Relaxed structures: amorphous SiO2/HfO2 with an oxide layer of 75% Ce and 25% La

Each slab has the added oxide between SiO2 below and HfO2 above. Learned potentials melted, quenched and relaxed it. DFT then relaxed only its middle, for up to 12 steps.

A slab (Ce6Hf24La2O111Si24), relaxed in r2SCAN:
167
Lattice="10.5 0 0 0 10.5 0 0 0 29" pbc="T T F"
O 0.204 5.249 5.018
O 2.096 7.242 5.151
O 9.776 2.42 5.273
O 7.091 1.838 5.418
O 10 7.893 5.374
O 7.37 8.236 5.356
O 4.869 7.239 5.487
O 8.949 10.359 5.482
Si 0.604 6.722 5.639
Si 8.625 1.405 5.905
Si 10.411 3.842 5.855
O 4.255 3.054 6.023
Si 3.409 7.758 5.996
Si 8.78 8.806 5.955
O 3.461 9.398 6.021
Si 6.324 7.329 6.209
Si 5.748 2.313 6.306
O 1.421 3.504 6.438
O 7.015 5.874 6.398
O 5.224 0.851 6.827
O 9.135 4.276 6.768
Si 2.862 2.906 6.945
O 2.651 1.291 7.014
Si 3.783 0.12 7.052
O 6.499 3.457 7.178
Si 7.624 4.631 7.222
O 0.657 6.54 7.256
O 8.755 1.414 7.548
O 3.221 7.095 7.474
O 8.639 8.682 7.603
O 6.136 8.044 7.673
Si 1.826 6.92 8.297
O 3.176 3.6 8.403
O 3.758 9.966 8.513
Si 7.291 8.768 8.563
O 7.843 4.937 8.786
O 7.026 10.352 8.81
Si 8.231 0.955 9.011
O 1.731 5.59 9.198
O 1.835 8.263 9.228
O 7.997 2.37 9.747
Si 2.523 4.298 9.715
Si 3.137 9.129 9.74
Si 7.639 3.931 10.044
O 7.691 8.228 10.044
O 9.14 0.113 10.074
O 4.347 8.27 10.417
O 6.09 3.866 10.493
O 1.612 3.262 10.61
O 3.623 4.865 10.769
O 2.669 10.216 10.862
O 4.506 1.74 11.026
Si 8.601 9.325 10.984
O 8.6 4.44 11.251
Si 5.488 2.88 11.636
O 9.89 8.724 11.647
O 1.863 6.578 11.811
Si 3.564 0.667 11.853
Si 3.034 5.556 12.14
Ce 5.691 8.256 12.067
O 7.476 9.784 12.054
Si 1.616 2.964 12.232
O 6.716 2.192 12.456
O 2.466 1.615 12.594
Si 8.548 5.187 12.698
O 7.438 6.403 12.714
O 4.473 10.208 12.8
O 0.154 2.751 12.896
O 4.848 3.755 12.853
O 4.142 6.448 12.947
O 2.26 4.297 12.976
Ce 8.693 1.625 13.181
La 0.783 7.907 13.159
O 9.929 5.688 13.351
O 7.997 4.04 13.808
O 5.863 8.22 14.165
Hf 6.045 3.667 14.393
O 7.662 0.799 14.558
O 9.513 8.008 14.723
Ce 7.532 6.934 14.961
La 0.394 4.292 15.167
Ce 3.893 6.912 15.224
O 2.233 8.246 15.208
Ce 5.677 0.009 15.29
O 5.769 5.43 15.256
O 5.428 2.129 15.409
O 10.409 10.286 15.369
O 9.701 2.251 15.55
O 1.737 2.057 15.814
O 2.316 5.514 15.851
Si 9.395 9.097 15.892
Si 0.353 1.242 16.043
O 7.736 9.214 16.006
O 8.57 5.747 16.227
O 4.471 9.137 16.155
O 9.643 8.5 17.381
Ce 2.497 9.094 17.407
O 3.896 7.006 17.483
O 0.752 0.722 17.584
O 6.24 0.367 17.739
O 3.47 0.556 17.669
O 3.58 3.841 17.743
O 0.996 3.96 17.708
O 6.335 3.791 17.816
O 6.716 7.335 17.78
O 8.731 0.464 17.854
O 8.822 3.723 17.868
O 1.316 7.287 17.861
Hf 2.375 2.243 17.995
Hf 7.615 5.408 18.012
Hf 2.422 5.557 18.015
Hf 7.62 9.23 18.171
Hf 7.638 2.126 18.267
O 9.155 5.874 19.193
Hf 5.069 7.304 19.218
O 3.864 9.011 19.202
Hf 4.843 0.349 19.266
Hf 4.928 3.856 19.306
Hf 10.247 3.925 19.31
Hf 10.391 7.543 19.271
Hf 10.164 0.383 19.354
O 3.854 5.639 19.55
O 3.809 2.121 19.556
O 9.062 2.129 19.72
O 1.114 2.18 19.683
O 6.379 5.597 19.726
O 6.297 9.137 19.738
O 8.998 9.111 19.671
O 1.079 9.276 19.652
O 6.324 2.082 19.777
O 1.114 5.594 19.753
O 5.209 0.393 21.408
O 10.46 0.394 21.407
O 5.209 3.893 21.41
O 10.459 3.892 21.404
O 5.209 7.392 21.406
O 10.458 7.398 21.406
O 2.488 0.397 21.601
O 7.738 0.391 21.607
O 2.487 3.896 21.603
O 7.736 3.889 21.603
O 2.487 7.398 21.599
O 7.737 7.394 21.605
Hf 1.373 2.146 21.89
Hf 6.622 2.14 21.893
Hf 1.373 5.648 21.887
Hf 6.623 5.642 21.892
Hf 1.37 9.147 21.887
Hf 6.622 9.143 21.892
Hf 3.957 0.394 22.993
Hf 9.21 0.392 22.995
Hf 3.959 3.895 22.994
Hf 9.21 3.891 22.99
Hf 3.957 7.396 22.99
Hf 9.209 7.395 22.993
O 0.005 2.146 23.363
O 2.812 2.147 23.419
O 5.253 2.143 23.366
O 8.063 2.143 23.42
O 0.005 5.647 23.36
O 2.813 5.648 23.414
O 5.255 5.647 23.366
O 8.065 5.642 23.415
O 0.001 9.147 23.362
O 2.806 9.147 23.417
O 5.247 9.143 23.36
O 8.058 9.143 23.425

A slab (Ce6Hf24La2O111Si24), relaxed in r2SCAN:
167
Lattice="10.5 0 0 0 10.5 0 0 0 29" pbc="T T F"
O 7.592 0.254 5.068
O 5.003 0.852 5.058
O 8.409 8.034 5.073
O 2.281 0.068 5.344
O 10.147 10.115 5.294
O 7.334 5.437 5.445
O 4.732 4.597 5.508
O 6.743 2.852 5.614
Si 8.635 9.6 5.596
Si 6.46 1.243 5.728
O 3.147 2.494 5.811
O 2.041 4.934 5.782
Si 3.574 0.929 5.857
O 9.927 5.965 5.878
Si 8.407 6.592 5.904
Si 6.264 4.363 6.063
Si 3.355 4.049 6.196
Si 0.918 10.482 6.243
Si 0.693 5.272 6.649
O 0.814 1.424 6.965
O 8.428 9.501 7.205
O 3.861 0.274 7.332
O 6.341 0.931 7.321
O 0.218 3.897 7.314
O 7.872 6.981 7.396
O 0.94 9.397 7.447
O 5.873 8.886 7.512
O 6.105 4.55 7.695
O 3.555 4.084 7.822
O 1.153 6.205 7.877
Si 7.405 8.448 7.9
Si 5.293 10.36 7.973
Si 0.314 2.493 8.055
O 9.287 2.164 8.448
Si 4.897 4.13 8.736
O 9.804 7.9 8.906
Si 0.338 9.197 8.925
Si 0.581 6.89 9.191
O 1.216 2.568 9.415
O 10.207 0.001 9.571
O 7.603 0.53 9.641
O 5.019 2.765 9.601
O 7.346 8.492 9.556
O 5.275 10.203 9.573
O 4.89 5.443 9.726
O 1.455 8.218 9.72
Si 9.056 1.196 9.768
O 0.127 5.688 10.126
Si 6.713 9.849 10.253
Si 1.524 2.595 11.019
Si 5.208 6.353 11.022
Si 4.543 2.348 11.142
O 4.59 7.827 11.107
O 9.071 1.809 11.237
O 3.066 3.069 11.266
O 4.212 0.806 11.513
O 6.767 6.296 11.534
O 1.255 1.125 11.622
Si 0.411 5.309 11.674
O 0.616 3.709 11.817
O 6.846 9.659 11.847
O 1.832 6.052 11.942
O 5.798 2.824 12.08
Ce 8.533 7.805 12.137
O 4.489 5.483 12.263
O 9.868 9.664 12.346
O 9.656 5.911 12.476
Ce 3.908 9.44 12.498
Si 0.591 0.187 12.787
Si 3.075 5.919 12.958
Ce 6.688 4.521 13.149
La 8.078 1.065 13.18
O 1.885 9.891 13.386
O 3.264 7.303 13.747
O 8.322 3.337 13.792
O 10.417 1.1 13.962
O 2.664 4.724 13.968
O 4.772 0.056 14.106
O 8.123 7.658 14.059
O 4.257 2.745 14.504
Si 4.905 1.342 15.08
O 6.31 4.727 15.101
O 0.357 5.623 15.12
O 6.48 1.698 15.219
Ce 10.262 3.442 15.16
Si 3.116 3.688 15.163
O 1.843 2.739 15.493
O 0.428 8.271 15.691
Ce 2.078 6.754 15.834
La 1.679 10.446 15.936
Ce 9.24 7.028 16.064
O 8.952 2.091 16.159
Hf 7.154 3.319 16.317
O 8.761 4.739 16.267
O 3.508 4.778 16.304
O 3.178 8.519 16.322
O 4.082 1.037 16.427
O 0.237 0.141 17.687
O 5.607 3.36 17.696
O 0.156 6.377 17.706
O 0.153 3.305 17.93
O 7.922 0.097 17.95
O 8.039 6.492 17.982
O 2.708 6.59 18.056
Hf 9.333 1.468 18.23
O 8.062 3.245 18.215
Hf 3.848 8.44 18.247
O 2.678 10.255 18.182
O 3.021 3.11 18.317
Hf 4.06 4.934 18.393
Hf 9.387 4.896 18.447
O 5.222 6.938 18.377
Hf 4.037 1.315 18.481
O 5.196 9.865 18.583
Hf 1.435 3.192 19.614
Hf 6.827 6.632 19.568
Hf 1.304 6.76 19.609
Hf 1.217 10.225 19.604
Hf 6.886 10.318 19.569
Hf 6.661 3.219 19.672
O 0.302 8.46 19.656
O 0.202 1.506 19.836
O 5.539 1.557 19.763
O 5.527 4.889 19.804
O 0.269 4.976 19.918
O 2.8 4.967 20.039
O 2.857 8.363 20.03
O 2.74 1.394 20.107
O 8.074 1.51 20.098
O 8.062 4.97 20.094
O 7.56 8.455 20.058
O 1.598 3.208 21.735
O 6.847 3.211 21.746
O 1.596 6.712 21.739
O 1.594 10.203 21.735
O 6.841 10.207 21.748
O 6.843 6.714 21.752
O 4.127 3.207 21.936
O 9.374 3.209 21.94
O 4.126 6.707 21.933
O 9.372 6.709 21.94
O 4.123 10.205 21.941
O 9.37 10.204 21.944
Hf 3.014 1.456 22.218
Hf 8.262 1.457 22.23
Hf 3.012 4.957 22.218
Hf 8.26 4.957 22.233
Hf 3.009 8.455 22.221
Hf 8.256 8.457 22.234
Hf 0.352 3.205 23.323
Hf 5.597 3.206 23.33
Hf 0.347 6.706 23.326
Hf 5.591 6.706 23.333
Hf 0.35 10.203 23.325
Hf 5.595 10.205 23.333
O 1.645 1.453 23.689
O 6.892 1.458 23.701
O 1.645 4.952 23.692
O 4.448 4.959 23.75
O 6.891 4.954 23.707
O 1.645 8.459 23.699
O 6.892 8.461 23.713
O 4.45 1.457 23.752
O 9.705 1.457 23.752
O 9.704 4.959 23.754
O 4.448 8.453 23.752
O 9.703 8.454 23.757

A slab (Ce6Hf24La2O111Si24), relaxed in r2SCAN:
167
Lattice="10.5 0 0 0 10.5 0 0 0 30" pbc="T T F"
O 1.678 7.81 5.402
O 2.26 10.498 5.635
O 1.025 2.388 5.844
O 1.518 5.007 5.899
O 9.948 6.637 5.867
O 4.038 8.484 6.054
O 7.526 5.428 6.173
Si 1.042 6.544 6.183
Si 2.509 8.99 6.16
Si 2.102 1.363 6.51
O 3.497 2.172 6.5
O 5.216 6.1 6.534
O 5.747 3.474 6.574
Si 0.705 3.779 6.619
O 9.637 4.157 6.593
O 5.687 0.768 6.66
Si 9.001 5.64 6.721
Si 6.244 4.941 7.02
Si 4.978 2.168 7.114
Si 4.938 7.596 7.062
O 6.199 8.6 7.334
O 2.074 9.091 7.712
O 1.365 6.654 7.782
Si 6.011 10.142 7.801
O 1.629 1.094 8.058
O 0.963 3.523 8.221
O 8.922 6.267 8.213
O 4.189 7.248 8.43
O 7.383 0.137 8.469
O 9.574 1.588 8.518
O 6.573 4.87 8.627
Si 1.471 7.997 8.708
O 4.911 2.234 8.757
O 4.709 10.22 8.827
Si 0.591 2.062 8.862
O 10.448 8.305 9.135
Si 8.236 1.189 9.337
Si 6.05 3.391 9.404
Si 9.506 7.018 9.505
O 7.399 2.547 9.615
Si 3.859 7.424 10.001
O 2.292 7.78 10.062
O 10.445 5.985 10.316
O 0.804 1.817 10.416
O 8.254 7.426 10.432
Si 4.729 10.191 10.487
O 8.813 0.494 10.675
O 5.481 3.876 10.819
O 4.118 6.081 10.808
O 4.602 8.595 10.828
O 1.781 4.024 10.928
O 6.149 0.12 11.128
O 3.571 0.449 11.381
Si 0.8 5.184 11.396
Si 5.172 5.223 11.645
Si 0.866 2.715 11.769
O 6.538 6.038 11.911
Si 7.713 7.162 11.932
Si 9.371 0.404 12.201
O 10.312 4.046 12.152
O 1.391 6.145 12.545
O 7.122 8.532 12.492
O 10.102 9.486 12.491
Si 6.694 10.094 12.602
Si 3.427 1.367 12.735
O 10.236 1.702 12.651
O 2.166 2.375 12.722
O 8.899 6.62 12.91
O 4.776 2.223 12.961
O 7.966 0.471 13.069
O 4.437 4.836 13.062
O 5.457 10.103 13.613
Hf 10.399 7.914 13.695
Si 5.13 3.524 13.876
O 6.687 3.792 13.975
La 8.85 4.297 14.015
O 1.893 8.098 14.015
O 3.033 0.62 14.169
Ce 3.85 8.834 14.302
Hf 2.177 5.745 14.399
O 0.343 5.976 15.053
O 9.512 8.534 15.216
O 4.319 3.407 15.262
O 1.79 3.937 15.272
O 3.535 6.759 15.461
Hf 2.583 2.069 15.641
O 9.58 3.457 15.978
O 6.313 7.374 16.075
O 4.325 9.489 16.172
O 7.515 10.302 16.185
O 6.615 2.251 16.715
O 1.224 1.41 16.858
Hf 0.404 4.616 16.919
Ce 8.117 8.13 16.858
Hf 5.805 0.31 16.973
La 9.17 1.254 17.023
O 3.926 1.529 17.063
Ce 4.55 7.502 17.436
Ce 5.192 3.497 17.498
O 10.005 6.297 17.555
O 2.147 4.088 17.948
O 5.468 5.648 18.004
O 6.108 9.076 18.044
O 9.361 9.512 18.031
O 9.836 4.057 18.732
O 3.021 9.413 18.727
O 6.278 0.905 18.902
O 2.845 6.478 18.937
O 7.824 7.078 19.049
Ce 2.417 1.074 19.071
O 9.982 1.192 19.254
O 6.431 3.787 19.293
O 4.024 2.714 19.524
Hf 9.616 6.131 19.506
Hf 2.67 4.379 19.9
Hf 6.286 5.816 19.893
O 0.131 7.84 19.9
Hf 9.796 9.722 19.936
O 5.184 7.639 19.971
Hf 6.101 9.436 20.041
O 1.443 2.63 20.233
Ce 2.386 8.02 20.2
Hf 9.852 2.909 20.334
Hf 6.118 2.202 20.457
O 0.927 5.27 20.629
O 1.198 10.216 20.599
O 4.689 0.177 20.711
O 4.47 5.141 20.698
O 8.143 5.233 20.71
O 7.949 9.981 20.657
O 8.023 2.239 20.771
O 2.78 3.817 22.299
O 6.282 3.817 22.3
O 9.782 3.818 22.302
O 2.782 9.067 22.288
O 6.279 9.069 22.288
O 9.782 9.072 22.287
O 2.781 1.093 22.483
O 6.281 1.093 22.486
O 9.781 1.098 22.484
O 2.782 6.341 22.494
O 6.282 6.341 22.492
O 9.782 6.344 22.482
Hf 1.031 5.226 22.783
Hf 4.531 5.227 22.784
Hf 8.032 5.226 22.784
Hf 1.03 10.478 22.77
Hf 4.53 10.477 22.768
Hf 8.031 10.48 22.769
Hf 2.781 2.559 23.878
Hf 6.281 2.559 23.88
Hf 9.782 2.56 23.882
Hf 2.782 7.815 23.875
Hf 6.283 7.816 23.875
Hf 9.782 7.814 23.869
O 1.03 9.105 24.241
O 4.529 9.106 24.242
O 8.028 9.105 24.238
O 1.031 1.41 24.301
O 4.53 1.41 24.299
O 8.031 1.41 24.303
O 1.032 3.852 24.255
O 4.53 3.852 24.253
O 8.03 3.852 24.256
O 1.027 6.665 24.304
O 4.532 6.665 24.307
O 8.035 6.666 24.304

A slab (Ce6Hf24La2O111Si24), relaxed in r2SCAN:
167
Lattice="10.5 0 0 0 10.5 0 0 0 30" pbc="T T F"
O 0.426 2.668 5.42
O 3.056 2.138 5.542
O 5.72 2.302 5.485
O 8.345 2.953 5.572
O 6.562 4.777 6.05
Si 6.883 3.196 6.18
Si 4.426 1.811 6.333
Si 9.728 3.36 6.28
Si 1.737 2.535 6.375
O 10.031 4.957 6.405
O 4.343 6.039 6.375
O 3.531 8.483 6.453
O 1.696 6.511 6.553
O 4.562 0.267 6.709
Si 3.181 6.99 6.955
O 1.871 3.975 7.144
Si 5.746 5.693 7.099
Si 0.891 5.282 7.245
O 1.403 1.349 7.452
O 6.633 6.939 7.587
Si 4.098 9.515 7.576
O 4.299 2.592 7.756
O 6.863 2.815 7.775
O 9.836 2.84 7.834
O 9.449 0.381 8.309
Si 0.095 1.511 8.407
O 5.412 4.876 8.46
O 5.341 8.984 8.465
Si 5.512 3.273 8.575
O 3.284 7.019 8.589
O 7.892 8.933 8.637
O 2.936 9.624 8.727
O 0.522 5.616 8.784
Si 6.588 8.017 8.791
Si 8.611 10.104 9.453
Si 2.725 8.272 9.566
O 0.477 1.774 9.938
O 1.178 8.294 9.948
O 7.487 0.621 10.004
O 5.625 2.619 10.042
O 6.453 7.17 10.149
Si 0.431 5.539 10.411
O 5.027 0.119 10.746
Si 6.207 1.259 10.731
O 9.422 9.425 10.704
O 10.174 4.174 10.809
O 1.969 5.488 11.012
O 3.515 8.464 10.975
O 10.139 6.788 11.12
Si 10.429 2.622 11.221
Si 0.111 8.373 11.187
O 4.476 6.029 11.608
Si 5.855 6.879 11.602
Si 4.516 9.467 11.754
O 9.21 1.947 11.958
O 1.192 2.569 12.224
Si 3.101 5.409 12.159
O 5.705 8.398 12.235
O 6.519 1.582 12.261
O 6.876 6.063 12.536
O 0.647 8.918 12.603
O 3.383 3.854 12.659
O 4.081 10.081 13.174
Si 2.178 2.958 13.379
O 2.57 6.118 13.523
La 8.773 0.598 13.668
Ce 5.121 2.01 13.881
O 2.887 1.709 14.056
Si 6.53 5.604 14.059
O 6.135 4.03 14.218
O 1.493 3.9 14.541
Ce 1.891 9.583 14.532
O 6.593 0.733 14.665
O 5.381 6.594 14.655
O 0.372 0.848 14.771
Si 1.751 5.526 14.814
O 8.186 8.701 14.751
La 5.823 9.065 14.763
O 0.295 6.159 14.852
O 7.841 5.736 14.983
O 3.398 8.34 15.393
O 8.833 2.24 15.668
O 0.404 8.742 15.742
Ce 9.333 7.32 15.808
O 4.7 1.961 16.051
O 2.601 5.709 16.193
Ce 7.395 3.804 16.297
Ce 0.316 2.163 16.404
Hf 4.411 6.827 16.487
O 2.387 0.351 16.726
O 5.668 5.125 16.941
Si 3.443 1.625 16.974
O 9.122 4.713 16.957
O 5.551 8.445 16.997
O 2.362 2.846 17.106
O 0.157 0.916 18.4
O 4.086 1.091 18.394
O 4.011 6.365 18.468
O 7.396 0.784 18.592
O 0.252 3.515 18.627
O 7.308 3.543 18.646
Ce 2.134 4.866 18.564
O 0.277 6.162 18.552
O 7.542 8.815 18.708
O 0.329 8.912 18.711
O 7.451 6.075 18.755
O 3.751 9.063 18.808
Hf 5.726 9.96 18.829
Hf 2.008 10.103 18.785
O 4.017 3.74 18.867
Hf 9.146 4.921 19.024
Hf 5.678 4.972 19.025
Hf 9.092 10.151 19.105
O 2.122 1.07 20.139
Hf 7.317 2.169 20.191
Hf 0.369 2.254 20.198
Hf 3.92 2.258 20.216
Hf 0.414 7.472 20.198
Hf 7.424 7.458 20.234
Hf 3.834 7.568 20.205
O 5.589 1.027 20.349
O 2.174 6.362 20.284
O 9.127 1.079 20.5
O 5.582 6.391 20.474
O 9.193 6.364 20.526
O 2.069 3.542 20.627
O 9.115 3.598 20.64
O 2.061 8.882 20.648
O 5.682 8.885 20.556
O 5.703 3.58 20.689
O 9.144 8.882 20.693
O 0.376 2.464 22.331
O 3.878 2.464 22.328
O 7.386 2.462 22.331
O 0.376 7.715 22.32
O 3.877 7.716 22.321
O 7.381 7.711 22.323
O 0.374 4.989 22.523
O 3.876 4.988 22.524
O 7.378 4.988 22.524
O 0.376 10.242 22.515
O 3.88 10.242 22.517
O 7.379 10.239 22.512
Hf 2.124 3.875 22.814
Hf 5.627 3.876 22.815
Hf 9.126 3.871 22.818
Hf 2.126 9.128 22.801
Hf 5.628 9.125 22.805
Hf 9.127 9.122 22.801
Hf 0.376 1.207 23.911
Hf 3.879 1.211 23.91
Hf 7.38 1.204 23.91
Hf 0.375 6.463 23.907
Hf 3.874 6.464 23.907
Hf 7.377 6.461 23.91
O 2.127 0.06 24.33
O 5.631 0.06 24.333
O 9.125 0.055 24.331
O 2.128 2.502 24.285
O 5.626 2.502 24.285
O 9.127 2.499 24.293
O 2.124 5.314 24.338
O 5.626 5.316 24.337
O 9.124 5.312 24.34
O 2.123 7.755 24.273
O 5.623 7.756 24.279
O 9.127 7.754 24.279

A slab (Ce6Hf24La2O111Si24), relaxed in r2SCAN:
167
Lattice="10.5 0 0 0 10.5 0 0 0 30" pbc="T T F"
O 8.34 2.939 5.359
O 9.342 5.638 5.599
O 2.795 9.296 5.79
O 4.373 0.968 5.947
O 0.24 7.899 5.923
O 0.444 3.66 5.958
Si 9.357 4.074 6.045
O 2.63 5.498 6.064
O 7.881 7.636 6.32
O 5.598 9.187 6.37
O 5.832 3.13 6.488
Si 9.432 7.019 6.466
Si 4.148 9.952 6.495
O 2.979 3.093 6.564
Si 1.805 4.212 6.689
O 5.072 6.774 6.657
Si 1.552 8.604 6.662
Si 4.413 2.364 6.796
Si 7.42 2.819 6.768
Si 6.339 7.835 6.934
Si 3.541 6.37 7.112
O 8.438 3.956 7.444
O 2.469 7.542 7.527
O 0.802 9.751 7.526
O 7.462 1.465 7.701
O 9.897 6.681 8.007
O 1.189 4.68 8.146
O 3.784 10.035 8.088
O 4.423 2.023 8.384
O 3.766 5.393 8.387
O 6.7 7.83 8.511
Si 0.62 0.262 8.765
O 9.77 1.144 8.752
O 1.883 1.278 8.766
Si 3.447 0.871 8.949
Si 0.252 5.694 9.007
Si 8.202 1.289 9.155
Ce 5.069 4.315 9.755
O 9.756 4.797 9.908
O 7.658 2.523 10.036
O 1.312 6.334 10.131
Si 6.454 7.606 10.073
O 8.162 10.428 10.099
O 0.343 9.987 10.199
O 5.338 6.517 10.447
O 7.914 7.005 10.396
O 3.516 0.647 10.533
O 5.031 2.572 10.917
O 5.994 8.924 10.915
O 3.484 4.791 11.049
Si 9.458 9.998 11.081
Si 2.11 5.607 11.415
O 6.663 4.458 11.486
Si 10.004 4.637 11.513
Si 7.558 3.122 11.586
Si 4.149 1.528 11.781
O 9.324 8.562 11.799
O 1.058 4.436 11.88
Si 8.527 7.152 11.869
O 9.092 3.438 12.029
O 9.573 6.008 12.232
O 9.401 0.549 12.337
Si 5.796 9.514 12.404
O 5.022 0.386 12.515
O 7.18 1.972 12.667
Ce 5 6.05 12.734
O 2.676 6.489 12.655
O 7.276 7.114 12.9
O 3.353 2.229 12.968
O 7.235 9.822 13.094
Si 8.067 0.752 13.279
O 4.888 8.482 13.313
O 5.092 4.486 13.894
O 10.029 7.448 14.608
O 8.262 0.839 14.857
Ce 8.147 7.973 14.932
Ce 3.881 3.039 14.986
Si 4.518 8.586 14.956
O 4.55 6.945 15.281
O 3.042 9.039 15.327
O 2.352 4.493 15.542
La 1.463 6.69 15.502
O 5.822 9.274 15.606
O 2.274 1.984 15.733
O 7.053 6.288 15.745
Si 5.603 6.237 16.386
La 1.571 0.01 16.69
Ce 7.071 0.366 16.711
O 8.417 9.087 16.694
O 5.221 1.599 16.803
O 4.967 4.799 16.774
O 10.464 4.962 16.894
Hf 1.314 3.404 17.03
O 0.753 8.236 17.12
O 10.414 1.91 17.16
O 5.471 7.027 17.829
O 2.475 1.955 18.369
O 2.538 4.37 18.352
O 8.289 6.663 18.541
O 5.761 10.132 18.524
O 8.308 0.188 18.64
Hf 9.443 4.962 18.624
Ce 9.81 8.435 18.648
O 3.192 10.029 18.588
Hf 4.478 1.36 18.736
O 8.149 3.249 18.697
Hf 4.328 5.154 18.708
O 3.167 6.948 18.738
O 0.412 10.408 18.749
Hf 4.494 8.502 19.015
Hf 9.798 1.657 19.127
O 4.969 3.278 19.149
O 0.298 3.532 19.231
O 0.265 6.277 19.417
Hf 2.121 3.114 20.128
O 5.912 5.303 20.093
Hf 6.865 3.32 20.24
Hf 7.138 10.282 20.236
O 5.982 1.427 20.27
Hf 7.275 6.763 20.281
Hf 1.911 6.863 20.3
O 6.004 8.395 20.324
Hf 1.864 10.329 20.25
O 0.838 8.579 20.387
O 0.77 1.533 20.59
O 8.51 8.556 20.627
O 3.339 1.451 20.686
O 3.053 5.011 20.702
O 8.441 5.009 20.682
O 3.339 8.56 20.731
O 8.46 1.539 20.756
O 2.092 3.273 22.363
O 7.344 3.273 22.353
O 2.094 6.772 22.364
O 7.345 6.773 22.353
O 2.092 10.275 22.363
O 7.343 10.274 22.353
O 4.618 3.269 22.558
O 9.871 3.27 22.553
O 4.619 6.768 22.556
O 9.872 6.77 22.551
O 4.618 10.269 22.558
O 9.87 10.268 22.554
Hf 3.505 1.519 22.85
Hf 8.757 1.519 22.838
Hf 3.505 5.018 22.849
Hf 8.757 5.019 22.837
Hf 3.507 8.518 22.848
Hf 8.758 8.519 22.837
Hf 0.84 3.268 23.946
Hf 6.094 3.268 23.94
Hf 0.84 6.768 23.945
Hf 6.094 6.768 23.939
Hf 0.84 10.268 23.946
Hf 6.094 10.267 23.94
O 2.135 1.522 24.322
O 7.387 1.521 24.31
O 2.135 5.019 24.321
O 7.387 5.021 24.308
O 2.135 8.521 24.319
O 7.386 8.52 24.307
O 4.948 1.518 24.371
O 10.194 1.519 24.366
O 4.947 5.019 24.371
O 10.193 5.02 24.367
O 4.947 8.518 24.371
O 10.193 8.518 24.368
